Relaxed structures from a DFT study of trisilylamine adsorbed on bare NiAl(110)

They can include metastable forms and reference structures, such as a clean host or a free molecule. Learned potentials proposed many of the starting structures, and made any amorphous part.

A slab (Al32H9NNi32Si3), relaxed in r2SCAN+rVV10 with the first 32 atoms held:
77
Lattice="11.4299 0 0 -5.7149 8.0822 0 0 0 27" pbc="T T F"
Al 1.429 0 5
Al 4.286 0 5
Al 7.144 0 5
Al 10.001 0 5
Ni 0 2.021 5
Ni 2.857 2.021 5
Ni 5.715 2.021 5
Ni 8.572 2.021 5
Al -1.429 4.041 5
Al 1.429 4.041 5
Al 4.286 4.041 5
Al 7.144 4.041 5
Ni -2.857 6.062 5
Ni 0 6.062 5
Ni 2.857 6.062 5
Ni 5.715 6.062 5
Ni 0 0 7.021
Ni 2.857 0 7.021
Ni 5.715 0 7.021
Ni 8.572 0 7.021
Al -1.429 2.021 7.021
Al 1.429 2.021 7.021
Al 4.286 2.021 7.021
Al 7.144 2.021 7.021
Ni -2.857 4.041 7.021
Ni 0 4.041 7.021
Ni 2.857 4.041 7.021
Ni 5.715 4.041 7.021
Al -4.286 6.062 7.021
Al -1.429 6.062 7.021
Al 1.429 6.062 7.021
Al 4.286 6.062 7.021
Al 7.144 0.009 9.021
Al 9.996 0.003 9.033
Ni 0.012 2.018 9.019
Ni 2.844 2.027 9.022
Ni 5.714 2.041 9.043
Ni 8.575 2.027 9.014
Al -1.413 4.038 9.049
Al 1.421 4.045 8.989
Al 4.279 4.034 9.04
Ni -2.845 6.058 9.017
Ni 0.013 6.056 9.029
Al -4.286 8.056 9.021
Al -1.422 8.078 9.026
Al 7.135 4.045 9.062
Ni 2.878 6.047 9.075
Ni 5.67 6.04 9.086
Ni 5.715 0.005 10.938
Ni 8.567 0.021 10.934
Ni -2.818 4.035 10.944
Ni 2.781 4.041 10.937
Ni -2.849 8.06 10.934
Ni 5.716 8.07 10.925
Ni 0.077 4.035 10.982
Al 1.43 1.942 11.098
Al -1.425 2.014 11.132
Al 4.277 1.972 11.1
Al 7.154 2.021 11.128
Ni 5.631 4.005 11.053
Al -4.269 6.037 11.091
Al -1.414 6.054 11.143
Al 1.421 6.129 11.1
Al 4.274 6.126 11.385
H 1.449 3.727 11.917
Si 5.001 4.115 13.186
N 4.439 5.865 13.459
H 1.802 5.471 13.716
H -4.387 6.344 13.735
H 3.884 3.342 13.82
H 11.264 0.186 13.909
H 6.107 3.965 14.184
Si 5.73 6.835 14.219
Si 2.962 6.046 14.434
H 2.757 7.495 14.668
H 3.151 5.34 15.723
H 5.626 6.607 15.685

A slab (Al32H9NNi32Si3), relaxed in r2SCAN+rVV10 with the first 32 atoms held:
77
Lattice="11.4299 0 0 -5.7149 8.0822 0 0 0 27" pbc="T T F"
Al 1.429 0 5
Al 4.286 0 5
Al 7.144 0 5
Al 10.001 0 5
Ni 0 2.021 5
Ni 2.857 2.021 5
Ni 5.715 2.021 5
Ni 8.572 2.021 5
Al -1.429 4.041 5
Al 1.429 4.041 5
Al 4.286 4.041 5
Al 7.144 4.041 5
Ni -2.857 6.062 5
Ni 0 6.062 5
Ni 2.857 6.062 5
Ni 5.715 6.062 5
Ni 0 0 7.021
Ni 2.857 0 7.021
Ni 5.715 0 7.021
Ni 8.572 0 7.021
Al -1.429 2.021 7.021
Al 1.429 2.021 7.021
Al 4.286 2.021 7.021
Al 7.144 2.021 7.021
Ni -2.857 4.041 7.021
Ni 0 4.041 7.021
Ni 2.857 4.041 7.021
Ni 5.715 4.041 7.021
Al -4.286 6.062 7.021
Al -1.429 6.062 7.021
Al 1.429 6.062 7.021
Al 4.286 6.062 7.021
Al 1.43 0 9.042
Al 4.286 0 9.043
Al 7.142 -0.001 9.043
Al 10.001 -0.001 9.042
Ni 0 2.02 9.013
Ni 2.857 2.02 9.011
Ni 5.715 2.02 9.011
Ni 8.573 2.02 9.012
Al -1.428 4.04 9.043
Al 1.427 4.041 9.044
Al 4.286 4.042 9.04
Al 7.145 4.041 9.042
Ni -2.854 6.061 9.014
Ni -0.003 6.061 9.014
Ni 2.857 6.061 9.014
Ni 5.715 6.061 9.014
Ni 0.002 -0.001 10.947
Ni 2.86 0.001 10.95
Ni 8.57 0 10.947
Ni -2.854 4.041 10.949
Ni 2.857 4.042 10.946
Ni 5.715 4.042 10.945
Ni 5.712 0.001 10.952
Ni -0.004 4.041 10.954
Al 1.43 2.02 11.136
Al 4.285 2.026 11.131
Al 7.143 2.021 11.136
Al 10 2.016 11.137
Al -4.286 6.063 11.138
Al 1.43 6.063 11.136
Al 4.286 6.062 11.144
Al -1.43 6.061 11.159
H -0.1 3.792 14.05
H -4.034 5.942 14.034
H 5.518 0.207 14.109
H 3.078 0.247 14.209
H 8.577 3.812 14.185
H 1.149 5.886 14.162
N -1.448 6.007 14.534
Si 0.027 5.1 14.737
Si -2.969 5.183 14.739
Si -1.401 7.736 14.776
H 0.317 4.861 16.177
H -3.343 5.096 16.177
H -1.336 8.065 16.226

A slab (Al32H9NNi32Si3), relaxed in r2SCAN+rVV10 with the first 32 atoms held:
77
Lattice="11.4299 0 0 -5.7149 8.0822 0 0 0 27" pbc="T T F"
Al 1.429 0 5
Al 4.286 0 5
Al 7.144 0 5
Al 10.001 0 5
Ni 0 2.021 5
Ni 2.857 2.021 5
Ni 5.715 2.021 5
Ni 8.572 2.021 5
Al -1.429 4.041 5
Al 1.429 4.041 5
Al 4.286 4.041 5
Al 7.144 4.041 5
Ni -2.857 6.062 5
Ni 0 6.062 5
Ni 2.857 6.062 5
Ni 5.715 6.062 5
Ni 0 0 7.021
Ni 2.857 0 7.021
Ni 5.715 0 7.021
Ni 8.572 0 7.021
Al -1.429 2.021 7.021
Al 1.429 2.021 7.021
Al 4.286 2.021 7.021
Al 7.144 2.021 7.021
Ni -2.857 4.041 7.021
Ni 0 4.041 7.021
Ni 2.857 4.041 7.021
Ni 5.715 4.041 7.021
Al -4.286 6.062 7.021
Al -1.429 6.062 7.021
Al 1.429 6.062 7.021
Al 4.286 6.062 7.021
Al 1.445 0.004 9.048
Al 7.136 0.008 9.038
Ni 0.004 2.013 9.011
Ni 2.874 2.023 9.023
Ni 5.699 2.014 9.026
Ni 8.57 2 9.04
Al -1.429 4.032 9.023
Al 1.425 4.036 9.034
Al 7.147 4.046 9.026
Al 4.286 4.066 9.02
Ni -2.847 6.067 9.027
Ni 5.725 6.068 9.019
Al -1.435 8.08 8.989
Ni 0.02 6.075 9.071
Ni 2.811 6.081 9.091
Al 4.276 8.077 9.064
Ni 0.041 0.011 10.945
Ni -0.005 4.019 10.935
Ni 8.572 4.035 10.939
Ni 2.859 4.054 10.926
Ni 5.723 4.066 10.935
Ni -0.076 8.079 10.941
Ni 2.935 0.003 10.98
Ni 8.483 0.036 11.052
Al -1.421 2.018 11.125
Al 1.436 2.029 11.133
Al 4.289 2.102 11.105
Al 7.131 2.071 11.094
Al -1.438 5.996 11.097
Al -4.273 6.071 11.145
Al 4.303 6.085 11.094
Al 1.415 5.995 11.389
H 4.303 0.314 11.916
Si 2.134 8.003 13.184
N 1.573 6.254 13.466
H 4.177 5.784 13.742
H -1.068 6.633 13.731
H 6.73 0.7 13.806
H 2.687 3.856 13.928
H 8.951 0.076 14.186
Si 2.866 5.291 14.229
Si 0.102 6.077 14.447
H -0.093 4.629 14.699
H 2.762 5.529 15.694
H 0.291 6.8 15.727

A slab (Al32H9NNi32Si3), relaxed in r2SCAN+rVV10 with the first 32 atoms held:
77
Lattice="11.4299 0 0 -5.7149 8.0822 0 0 0 27" pbc="T T F"
Al 1.429 0 5
Al 4.286 0 5
Al 7.144 0 5
Al 10.001 0 5
Ni 0 2.021 5
Ni 2.857 2.021 5
Ni 5.715 2.021 5
Ni 8.572 2.021 5
Al -1.429 4.041 5
Al 1.429 4.041 5
Al 4.286 4.041 5
Al 7.144 4.041 5
Ni -2.857 6.062 5
Ni 0 6.062 5
Ni 2.857 6.062 5
Ni 5.715 6.062 5
Ni 0 0 7.021
Ni 2.857 0 7.021
Ni 5.715 0 7.021
Ni 8.572 0 7.021
Al -1.429 2.021 7.021
Al 1.429 2.021 7.021
Al 4.286 2.021 7.021
Al 7.144 2.021 7.021
Ni -2.857 4.041 7.021
Ni 0 4.041 7.021
Ni 2.857 4.041 7.021
Ni 5.715 4.041 7.021
Al -4.286 6.062 7.021
Al -1.429 6.062 7.021
Al 1.429 6.062 7.021
Al 4.286 6.062 7.021
Al 1.43 0.001 9.045
Al 4.287 0.001 9.044
Al 7.142 0.001 9.044
Al 10.001 0 9.044
Ni 0 2.02 9.014
Ni 2.858 2.021 9.013
Ni 5.715 2.022 9.014
Ni 8.572 2.021 9.013
Al -1.428 4.04 9.04
Al 1.429 4.04 9.04
Al 4.286 4.043 9.039
Al 7.144 4.043 9.04
Ni -2.856 6.062 9.014
Ni 0.001 6.062 9.014
Ni 2.856 6.063 9.015
Ni 5.715 6.064 9.012
Ni 0 0.001 10.949
Ni -2.857 4.041 10.944
Ni -0.001 4.041 10.943
Ni 2.858 4.042 10.943
Ni 5.715 4.04 10.943
Ni 2.86 0 10.954
Ni 5.715 0.001 10.955
Ni 2.854 8.081 10.95
Al -1.429 2.021 11.143
Al 1.429 2.022 11.142
Al 4.285 2.023 11.137
Al 7.145 2.021 11.141
Al -1.427 6.058 11.138
Al 1.427 6.059 11.144
Al 4.287 6.061 11.139
Al 7.142 6.06 11.138
H 1.335 5.962 13.952
H 7.035 2.213 14.053
H -1.445 6.024 14.134
H 3.154 0.106 14.21
H 4.617 2.354 14.288
H 2.624 7.966 14.46
N 5.736 0.028 14.752
Si 5.86 1.756 14.841
Si -1.531 7.33 14.841
Si 1.458 7.14 14.855
H 6.033 2.232 16.239
H 1.67 6.625 16.234
H -1.924 7.06 16.25

A slab (Al32H9NNi32Si3), relaxed in r2SCAN+rVV10 with the first 32 atoms held:
77
Lattice="11.4299 0 0 -5.7149 8.0822 0 0 0 27" pbc="T T F"
Al 1.429 0 5
Al 4.286 0 5
Al 7.144 0 5
Al 10.001 0 5
Ni 0 2.021 5
Ni 2.857 2.021 5
Ni 5.715 2.021 5
Ni 8.572 2.021 5
Al -1.429 4.041 5
Al 1.429 4.041 5
Al 4.286 4.041 5
Al 7.144 4.041 5
Ni -2.857 6.062 5
Ni 0 6.062 5
Ni 2.857 6.062 5
Ni 5.715 6.062 5
Ni 0 0 7.021
Ni 2.857 0 7.021
Ni 5.715 0 7.021
Ni 8.572 0 7.021
Al -1.429 2.021 7.021
Al 1.429 2.021 7.021
Al 4.286 2.021 7.021
Al 7.144 2.021 7.021
Ni -2.857 4.041 7.021
Ni 0 4.041 7.021
Ni 2.857 4.041 7.021
Ni 5.715 4.041 7.021
Al -4.286 6.062 7.021
Al -1.429 6.062 7.021
Al 1.429 6.062 7.021
Al 4.286 6.062 7.021
Al 1.442 0.005 9.039
Al 7.133 0.007 9.04
Al 10.003 0.016 8.992
Ni -0.006 2.044 9.028
Ni 2.862 2 9.05
Ni 5.707 2.001 9.047
Ni 8.584 2.047 9.026
Al 1.418 4.047 9.049
Al 4.282 4.041 8.997
Al 7.152 4.046 9.046
Ni 2.869 6.063 9.006
Ni 5.705 6.063 9.004
Al -1.431 8.078 9.05
Al -1.425 4.042 9.112
Ni -2.847 6.075 9.068
Ni -0.014 6.077 9.072
Ni 8.626 0.012 10.896
Ni 11.386 0.009 10.894
Ni 2.915 4.068 10.93
Ni 5.648 4.066 10.923
Ni 2.87 0.059 11.125
Ni 5.702 0.06 11.116
Al -1.425 2.028 11.102
Al 1.429 2.032 11.063
Al 7.142 2.027 11.055
Al 4.282 2.119 11.092
Al -1.434 5.966 11.085
Al 1.499 6.088 11.05
Al 7.072 6.087 11.058
Ni 0.127 4.064 11.238
Ni 8.439 4.065 11.232
Al 4.288 6.085 11.172
H -0.002 2.833 12.187
H 8.464 2.843 12.187
H -3.154 8.01 12.621
H 0.289 8.018 12.62
Si -1.423 7.878 12.904
N -1.415 6.129 13.204
Si -2.913 5.128 13.261
Si 0.102 5.154 13.259
H 1.147 6.108 13.746
H -3.974 6.051 13.772
H 4.288 0.593 14.155
H -2.728 4.121 14.338
H -0.044 4.156 14.348

A slab (Al32H9NNi32Si3), relaxed in r2SCAN+rVV10 with the first 32 atoms held:
77
Lattice="11.4299 0 0 -5.7149 8.0822 0 0 0 27" pbc="T T F"
Al 1.429 0 5
Al 4.286 0 5
Al 7.144 0 5
Al 10.001 0 5
Ni 0 2.021 5
Ni 2.857 2.021 5
Ni 5.715 2.021 5
Ni 8.572 2.021 5
Al -1.429 4.041 5
Al 1.429 4.041 5
Al 4.286 4.041 5
Al 7.144 4.041 5
Ni -2.857 6.062 5
Ni 0 6.062 5
Ni 2.857 6.062 5
Ni 5.715 6.062 5
Ni 0 0 7.021
Ni 2.857 0 7.021
Ni 5.715 0 7.021
Ni 8.572 0 7.021
Al -1.429 2.021 7.021
Al 1.429 2.021 7.021
Al 4.286 2.021 7.021
Al 7.144 2.021 7.021
Ni -2.857 4.041 7.021
Ni 0 4.041 7.021
Ni 2.857 4.041 7.021
Ni 5.715 4.041 7.021
Al -4.286 6.062 7.021
Al -1.429 6.062 7.021
Al 1.429 6.062 7.021
Al 4.286 6.062 7.021
Al 1.429 0.001 9.044
Al 4.287 0.001 9.043
Al 7.143 0.001 9.044
Al 10 0.001 9.045
Ni 0 2.02 9.014
Ni 2.857 2.021 9.014
Ni 5.714 2.022 9.014
Ni 8.572 2.021 9.013
Al -1.429 4.041 9.041
Al 1.429 4.041 9.039
Al 4.286 4.043 9.041
Al 7.144 4.043 9.04
Ni -2.856 6.063 9.015
Ni 0 6.063 9.014
Ni 2.856 6.063 9.014
Ni 5.715 6.064 9.012
Ni -0.001 0.001 10.949
Ni 2.86 0 10.949
Ni -2.858 4.043 10.944
Ni 0.001 4.042 10.944
Ni 2.856 4.042 10.943
Ni 5.715 4.041 10.944
Ni 5.714 0.002 10.954
Ni 8.57 0.001 10.954
Al -1.428 2.023 11.142
Al 1.429 2.021 11.143
Al 4.284 2.022 11.142
Al 7.144 2.024 11.136
Al -1.427 6.061 11.145
Al 1.428 6.059 11.139
Al 4.287 6.061 11.139
Al 7.142 6.062 11.139
H 4.28 2.214 13.993
H -1.313 5.963 13.951
H 8.191 0.249 14.219
H 1.448 6.121 14.233
H 6.658 2.458 14.438
H -2.686 7.912 14.442
N 5.616 0.08 14.781
Si 5.403 1.799 14.875
Si -1.495 7.13 14.856
Si 1.486 7.455 14.89
H -1.712 6.601 16.229
H 5.081 2.245 16.257
H 1.899 7.259 16.305

A slab (Al32H9NNi32Si3), relaxed in rev-vdW-DF2 with the first 32 atoms held:
77
Lattice="11.5225 0 0 -5.7612 8.1476 0 0 0 27.2187" pbc="T T F"
Al 1.441 0 5.04
Al 4.321 0 5.04
Al 7.202 0 5.04
Al 10.082 0 5.04
Ni 0 2.037 5.04
Ni 2.88 2.037 5.04
Ni 5.761 2.037 5.04
Ni 8.641 2.037 5.04
Al -1.441 4.074 5.04
Al 1.441 4.074 5.04
Al 4.321 4.074 5.04
Al 7.202 4.074 5.04
Ni -2.88 6.111 5.04
Ni 0 6.111 5.04
Ni 2.88 6.111 5.04
Ni 5.761 6.111 5.04
Ni 0 0 7.078
Ni 2.88 0 7.078
Ni 5.761 0 7.078
Ni 8.641 0 7.078
Al -1.441 2.037 7.078
Al 1.441 2.037 7.078
Al 4.321 2.037 7.078
Al 7.202 2.037 7.078
Ni -2.88 4.074 7.078
Ni 0 4.074 7.078
Ni 2.88 4.074 7.078
Ni 5.761 4.074 7.078
Al -4.321 6.111 7.078
Al -1.441 6.111 7.078
Al 1.441 6.111 7.078
Al 4.321 6.111 7.078
Al 1.441 0 9.118
Al 4.321 -0.001 9.118
Al 7.201 0 9.118
Al 10.082 0 9.118
Ni 0 2.037 9.082
Ni 2.88 2.037 9.081
Ni 5.762 2.037 9.08
Ni 8.642 2.037 9.082
Al -1.44 4.074 9.118
Al 1.439 4.074 9.118
Al 4.321 4.074 9.116
Al 7.202 4.074 9.118
Ni -2.877 6.111 9.084
Ni -0.004 6.111 9.084
Ni 2.88 6.111 9.084
Ni 5.761 6.111 9.084
Ni 0.001 0 11.04
Ni 2.883 0.002 11.041
Ni 5.759 0.002 11.041
Ni 8.64 0 11.041
Ni -2.877 4.074 11.041
Ni -0.004 4.074 11.042
Ni 2.881 4.075 11.039
Ni 5.761 4.075 11.039
Al 1.441 2.038 11.239
Al 4.32 2.043 11.232
Al 7.201 2.038 11.238
Al 10.082 2.034 11.24
Al -4.321 6.113 11.238
Al 1.44 6.112 11.238
Al 4.321 6.112 11.246
Al -1.44 6.112 11.268
H -4.044 5.991 14.148
H 1.151 5.956 14.166
H 5.566 0.236 14.277
H 3.108 0.258 14.268
H -0.09 3.839 14.255
H 8.688 3.857 14.264
N -1.447 6.08 14.635
Si -2.964 5.224 14.844
Si 0.057 5.199 14.847
Si -1.432 7.819 14.892
H -3.328 5.115 16.292
H 0.408 5.07 16.296
H -1.435 8.138 16.354

A slab (Al32H9NNi32Si3), relaxed in vdW-DF2 with the first 32 atoms held:
77
Lattice="11.7522 0 0 -5.8761 8.3101 0 0 0 27.7614" pbc="T T F"
Al 1.469 0 5.141
Al 4.407 0 5.141
Al 7.346 0 5.141
Al 10.283 0 5.141
Ni 0 2.078 5.141
Ni 2.938 2.078 5.141
Ni 5.876 2.078 5.141
Ni 8.814 2.078 5.141
Al -1.469 4.155 5.141
Al 1.469 4.155 5.141
Al 4.407 4.155 5.141
Al 7.346 4.155 5.141
Ni -2.938 6.233 5.141
Ni 0 6.233 5.141
Ni 2.938 6.233 5.141
Ni 5.876 6.233 5.141
Ni 0 0 7.219
Ni 2.938 0 7.219
Ni 5.876 0 7.219
Ni 8.814 0 7.219
Al -1.469 2.078 7.219
Al 1.469 2.078 7.219
Al 4.407 2.078 7.219
Al 7.346 2.078 7.219
Ni -2.938 4.155 7.219
Ni 0 4.155 7.219
Ni 2.938 4.155 7.219
Ni 5.876 4.155 7.219
Al -4.407 6.233 7.219
Al -1.469 6.233 7.219
Al 1.469 6.233 7.219
Al 4.407 6.233 7.219
Ni -2.938 6.232 9.25
Ni 0 6.232 9.249
Al 1.469 0 9.312
Al 4.407 -0.001 9.312
Al 7.345 0 9.313
Al 10.283 0 9.312
Ni 0.001 2.077 9.253
Ni 2.938 2.077 9.252
Ni 5.876 2.077 9.252
Ni 8.814 2.077 9.252
Al -1.468 4.154 9.31
Al 1.47 4.154 9.312
Al 4.407 4.155 9.312
Al 7.344 4.154 9.311
Ni 2.939 6.232 9.253
Ni 5.875 6.232 9.253
Ni 0 -0.001 11.281
Ni 5.875 -0.001 11.282
Ni 8.814 -0.001 11.281
Ni -2.938 4.154 11.276
Ni 0 4.153 11.28
Ni 2.938 4.154 11.281
Ni 5.876 4.154 11.281
Ni -2.937 8.309 11.279
Al 1.471 2.075 11.477
Al 4.406 2.078 11.473
Al 7.346 2.078 11.478
Al 10.282 2.076 11.476
Al -4.407 6.233 11.472
Al -1.47 6.23 11.469
Al 1.47 6.232 11.47
Al 4.407 6.232 11.481
H -4.001 6.039 14.643
H -0.21 3.8 14.683
H -0.18 8.267 14.684
H 1.14 5.794 15
H 8.794 3.898 15.116
H 3.318 0.109 15.158
N -1.451 6.041 15.397
Si -0.018 5.017 15.501
Si -3.054 5.318 15.524
Si -1.277 7.79 15.555
H 0.262 4.605 16.899
H -3.576 5.384 16.912
H -0.968 8.182 16.953

A slab (Al32H9NNi32Si3), relaxed in rev-vdW-DF2 with the first 32 atoms held:
77
Lattice="11.5225 0 0 -5.7612 8.1476 0 0 0 27.2187" pbc="T T F"
Al 1.441 0 5.04
Al 4.321 0 5.04
Al 7.202 0 5.04
Al 10.082 0 5.04
Ni 0 2.037 5.04
Ni 2.88 2.037 5.04
Ni 5.761 2.037 5.04
Ni 8.641 2.037 5.04
Al -1.441 4.074 5.04
Al 1.441 4.074 5.04
Al 4.321 4.074 5.04
Al 7.202 4.074 5.04
Ni -2.88 6.111 5.04
Ni 0 6.111 5.04
Ni 2.88 6.111 5.04
Ni 5.761 6.111 5.04
Ni 0 0 7.078
Ni 2.88 0 7.078
Ni 5.761 0 7.078
Ni 8.641 0 7.078
Al -1.441 2.037 7.078
Al 1.441 2.037 7.078
Al 4.321 2.037 7.078
Al 7.202 2.037 7.078
Ni -2.88 4.074 7.078
Ni 0 4.074 7.078
Ni 2.88 4.074 7.078
Ni 5.761 4.074 7.078
Al -4.321 6.111 7.078
Al -1.441 6.111 7.078
Al 1.441 6.111 7.078
Al 4.321 6.111 7.078
Al 1.418 0.004 9.108
Ni 5.774 2.045 9.112
Ni 8.639 2.036 9.095
Al -1.457 4.076 9.103
Al 1.456 4.071 9.102
Al 4.313 4.058 9.134
Al 7.213 4.069 9.062
Ni -2.876 6.132 9.105
Ni 0.01 6.101 9.098
Ni 2.879 6.076 9.126
Ni 5.755 6.108 9.133
Al -1.444 8.146 9.098
Al 1.451 8.138 9.086
Al 4.337 8.139 9.138
Ni 0.002 2.038 9.162
Ni 2.847 2.026 9.163
Ni -0.029 4.11 11.027
Ni 0.007 8.131 11.019
Ni 2.873 8.125 11.03
Ni 8.59 4.043 11.081
Ni 5.862 4.053 11.058
Al -4.287 6.08 11.118
Ni -2.913 8.1 11.094
Al 4.352 1.983 11.158
Al 7.214 1.952 11.227
Al 10.038 2.04 11.209
Al 1.375 2.1 11.244
Al -1.441 6.107 11.226
Al 4.301 6.082 11.209
Al 1.43 6.171 11.198
Ni 5.773 8.08 11.238
Ni 2.93 4.013 11.258
H 1.394 4.421 11.939
H 7.214 4.316 12.051
H 5.783 8.106 12.867
Si 1.672 0.179 12.984
N 1.559 1.969 13.334
Si 3.056 3.031 13.341
H 4.155 2.17 13.909
H -0.995 1.857 14.094
H -3.918 7.596 14.281
H 0.155 3.992 14.394
H 2.802 4.061 14.402
Si 0.294 2.512 14.465
H 0.702 2.095 15.84

A slab (Al32H9NNi32Si3), relaxed in vdW-DF2 with the first 32 atoms held:
77
Lattice="11.7522 0 0 -5.8761 8.3101 0 0 0 27.7614" pbc="T T F"
Al 1.469 0 5.141
Al 4.407 0 5.141
Al 7.346 0 5.141
Al 10.283 0 5.141
Ni 0 2.078 5.141
Ni 2.938 2.078 5.141
Ni 5.876 2.078 5.141
Ni 8.814 2.078 5.141
Al -1.469 4.155 5.141
Al 1.469 4.155 5.141
Al 4.407 4.155 5.141
Al 7.346 4.155 5.141
Ni -2.938 6.233 5.141
Ni 0 6.233 5.141
Ni 2.938 6.233 5.141
Ni 5.876 6.233 5.141
Ni 0 0 7.219
Ni 2.938 0 7.219
Ni 5.876 0 7.219
Ni 8.814 0 7.219
Al -1.469 2.078 7.219
Al 1.469 2.078 7.219
Al 4.407 2.078 7.219
Al 7.346 2.078 7.219
Ni -2.938 4.155 7.219
Ni 0 4.155 7.219
Ni 2.938 4.155 7.219
Ni 5.876 4.155 7.219
Al -4.407 6.233 7.219
Al -1.469 6.233 7.219
Al 1.469 6.233 7.219
Al 4.407 6.233 7.219
Al 7.362 4.15 9.245
Al 1.444 0.011 9.301
Al 4.397 0.004 9.292
Ni 0.005 2.084 9.34
Ni 5.885 2.094 9.281
Ni 8.818 2.081 9.259
Al 4.394 4.14 9.336
Al -1.487 4.163 9.3
Al 1.489 4.155 9.293
Ni 0.017 6.226 9.266
Ni 2.931 6.195 9.296
Ni 5.867 6.232 9.296
Ni -2.933 6.265 9.273
Al 1.482 8.309 9.271
Al 4.426 8.304 9.329
Ni 2.896 2.069 9.353
Ni 5.994 4.135 11.29
Ni 8.764 4.123 11.326
Ni -0.028 4.199 11.263
Al -4.371 6.215 11.304
Ni 0.002 8.302 11.251
Ni 2.939 8.288 11.264
Al 4.447 2.031 11.373
Al 7.361 1.983 11.449
Al 10.228 2.088 11.428
Al -1.468 6.24 11.44
Al 4.376 6.2 11.426
Al 1.456 6.318 11.416
Ni -2.987 8.263 11.357
Al 1.385 2.141 11.494
Ni 5.867 8.233 11.471
Ni 3.017 4.062 11.552
H 1.414 4.651 12.17
H 7.36 4.595 12.274
H -5.699 8.214 13.216
Si 1.742 0.202 13.314
N 1.591 2.006 13.65
Si 3.107 3.077 13.679
H 4.184 2.248 14.297
H -0.924 1.811 14.54
H -3.836 7.796 14.587
H 2.814 4.12 14.702
Si 0.342 2.514 14.84
H 0.137 3.974 14.754
H 0.814 2.145 16.194
